Tetragonal BeHgGeTe4 from first principles

BeHgGeTe4 was modelled from BeHgGeSe4 (I-4; itself a constructed crystal) by replacing Se by Te.

HSE06: hybrid DFT (our DFT code), gave the structure
r2SCAN: meta-GGA DFT (our DFT code), relaxed for itself
SevenNet-0: machine-learned potential, relaxed for itself
mBJ: DFT with a model potential (VASP), at the HSE06 geometry

Computing times, on virtual CPUs of a shared AMD EPYC server
Method | k-points | One run
HSE06 (our DFT code) | 4×4×4 | 92 s on 2 CPUs
r2SCAN (our DFT code) | 6×6×6 | 84 s on 1 CPU
mBJ (VASP) | 6×6×6 | not given
v2-sregTM (VASP) | 6×6×6 | not given
HISS (our DFT code) | 3×3×3 | 74 s on 1 CPU
SevenNet-0 | n/a | under 1 s on 1 CPU
One run is the wall time to compute the 7-atom cell from scratch, at fixed geometry with those k-points, plus any analysis of its bands, orbitals and charges, which differs between methods. Semilocal runs correct the energies, forces and stresses of HSE06 (our DFT code) and HISS (our DFT code) for a coarse k-mesh, and a single run's time leaves them out.

Spin-orbit coupling is left out of the properties listed below, though the crystal holds Hg and Te.

The crystal is tetragonal, I-4 (No. 82), with a = 6.093 Å, c = 11.464 Å. Its sites are Be 2d (1/2, 0, 1/4); Ge 2b (0, 0, 1/2); Te 8g (0.269, 0.265, 0.1448); Hg 2a (0, 0, 0). Be has 4 Te at 2.46 Å; Hg has 4 Te at 2.84 Å; Ge has 4 Te at 2.61 Å.

Property | Method and value
Band gap (eV) | HSE06 gives 0.86, r2SCAN gives 0.48, mBJ gives 0.73
Formation energy (eV/atom) | HSE06 gives −0.236, r2SCAN gives −0.202, SevenNet-0 gives −0.190
Volume per atom (Å³) | HSE06 gives 30.40, r2SCAN gives 30.63, SevenNet-0 gives 31.11
Bulk modulus (GPa) | SevenNet-0 gives 27
Harmonic-mean electron mass (m_e) | r2SCAN gives 0.252, mBJ gives 0.277
Harmonic-mean hole mass (m_e) | r2SCAN gives 0.18, mBJ gives 0.24
Shear modulus (GPa) | SevenNet-0 gives 10
Debye temperature from elasticity (K) | SevenNet-0 gives 135

The hybrid HISS in our DFT code disagrees on the Debye temperature from elasticity, giving 203 K. PBEsol in our DFT code disagrees on the band gap, giving 0.00 eV.

At 0 K, HSE06 finds no imaginary vibration at the zone centre.